Relaxed structures from a DFT study of the aqueous oxidation of the Si-Si bond of SiH2-SiH2 in the ring SiH2(SiH2)4 (a cluster model of amorphous silicon) by HO2⁻; 3 further explicit waters, multistep oxidation

They can include metastable forms and fragments. Learned potentials proposed many of the starting structures.

The reactants' complex (17 H, 5 O and 5 Si atoms, charge -1, singlet), relaxed in B3LYP-D4 in a continuum of water:
27
pbc="F F F"
Si 0.028 -2.38 0.858
Si -2.126 -1.672 0.246
Si -1.963 -0.57 -1.821
Si 0.289 -0.68 -2.487
Si 1.545 -1.344 -0.612
O -0.534 0.814 0.494
O -1.631 1.676 0.94
O 0.849 0.944 2.693
O 2.517 2.832 1.478
O 0.793 2.702 -0.726
H 0.14 -3.862 0.717
H 0.333 -2.056 2.279
H -3.03 -2.857 0.129
H -2.748 -0.813 1.293
H -2.801 -1.271 -2.842
H -2.465 0.827 -1.762
H 0.448 -1.69 -3.573
H 0.773 0.621 -3.031
H 2.196 -0.173 0.029
H 2.628 -2.289 -1.009
H -2.306 1.032 1.218
H 0.319 0.827 1.83
H 1.25 0.08 2.865
H 2 2.865 0.64
H 2.026 2.159 2.002
H 0.284 1.928 -0.309
H 1.186 2.348 -1.538

The products' complex (17 H, 5 O and 5 Si atoms, charge -1, singlet), relaxed in B3LYP-D4 in a continuum of water:
27
pbc="F F F"
Si 2.853 1.02 1.345
Si 2.529 -1.173 0.559
Si 1.236 -1.186 -1.416
Si -0.992 1.292 1.771
Si 0.95 2.341 0.959
O -1.095 -0.269 1.241
O -0.291 -0.739 -1.113
O -2.355 -2.242 -1.82
O -1.442 1.388 -2.226
O -3.428 -1.748 0.737
H 4.018 1.628 0.64
H 3.164 1.028 2.803
H 1.845 -1.955 1.629
H 3.865 -1.803 0.342
H 1.315 -2.554 -2.02
H 1.912 -0.277 -2.396
H -2.199 2.075 1.377
H -0.958 1.258 3.258
H 0.829 2.57 -0.509
H 1.099 3.677 1.606
H -0.76 -0.471 0.284
H -2.809 -1.769 -2.532
H -1.554 -1.678 -1.603
H -3.17 -1.975 -0.185
H -0.917 2.155 -1.955
H -0.973 0.607 -1.816
H -2.672 -1.201 1.041

An intermediate (17 H, 5 O and 5 Si atoms, charge -1, singlet), relaxed in B3LYP-D4 in a continuum of water:
27
pbc="F F F"
Si -1.246 2.132 -1.492
Si -2.518 1.903 0.476
Si -1.368 0.319 1.791
Si 0.867 0.835 1.239
Si 1.016 1.792 -0.901
O 1.076 -0.981 0.654
O 2.437 -1.288 0.217
O 0.694 -3.003 2.42
O -0.564 -1.803 -1.336
O 1.944 -1.888 -2.45
H -1.504 3.432 -2.178
H -1.669 1.059 -2.438
H -2.584 3.213 1.185
H -3.925 1.509 0.172
H -1.631 0.6 3.235
H -1.922 -1.042 1.523
H 0.528 2.282 1.78
H 2.064 0.677 2.121
H 1.672 1.015 -1.994
H 1.701 3.118 -0.862
H 2.317 -1.467 -0.75
H 0.799 -2.243 1.79
H -0.245 -2.992 2.658
H -0.947 -2.66 -1.098
H -0.034 -1.525 -0.543
H 0.979 -1.915 -2.245
H 2.062 -1.079 -2.972

An intermediate (17 H, 5 O and 5 Si atoms, charge -1, singlet), relaxed in B3LYP-D4 in a continuum of water:
27
pbc="F F F"
Si 2.398 -0.542 1.914
Si 0.251 0.426 1.817
Si 0.459 1.718 -0.148
Si 1.989 0.713 -1.621
Si 2.875 -1.056 -0.331
O -1.481 1.168 -2.187
O -1.076 0.725 -0.858
O -1.038 -1.96 -1.189
O -3.433 0.721 0.463
O -3.419 -2.104 0.311
H 2.476 -1.746 2.79
H 3.389 0.443 2.434
H -0.77 -0.66 1.879
H 0.029 1.292 3.013
H 1.636 2.472 0.563
H -0.285 2.969 -0.501
H 1.451 0.147 -2.892
H 3.099 1.636 -1.999
H 2.111 -2.298 -0.658
H 4.315 -1.354 -0.581
H -1.824 2.065 -2.018
H -0.245 -2.315 -0.76
H -0.98 -0.976 -1.065
H -3.286 1.055 1.36
H -2.543 0.769 0.022
H -3.519 -1.135 0.441
H -2.58 -2.172 -0.196

A reactant or product on its own (10 H, 1 O and 5 Si atoms, singlet), relaxed in B3LYP-D4 in a continuum of water:
16
pbc="F F F"
O -1.658 0.937 0.265
Si -0.529 1.78 1.136
Si 1.34 0.401 1.526
Si 1.753 -0.773 -0.468
Si -0.299 -1.744 -1.078
Si -1.89 -0.009 -1.074
H -0.122 2.987 0.367
H -1.185 2.223 2.392
H 1.024 -0.575 2.605
H 2.509 1.216 1.956
H 2.835 -1.784 -0.314
H 2.16 0.195 -1.523
H -0.672 -2.768 -0.063
H -0.243 -2.402 -2.413
H -3.286 -0.511 -1.02
H -1.738 0.827 -2.295
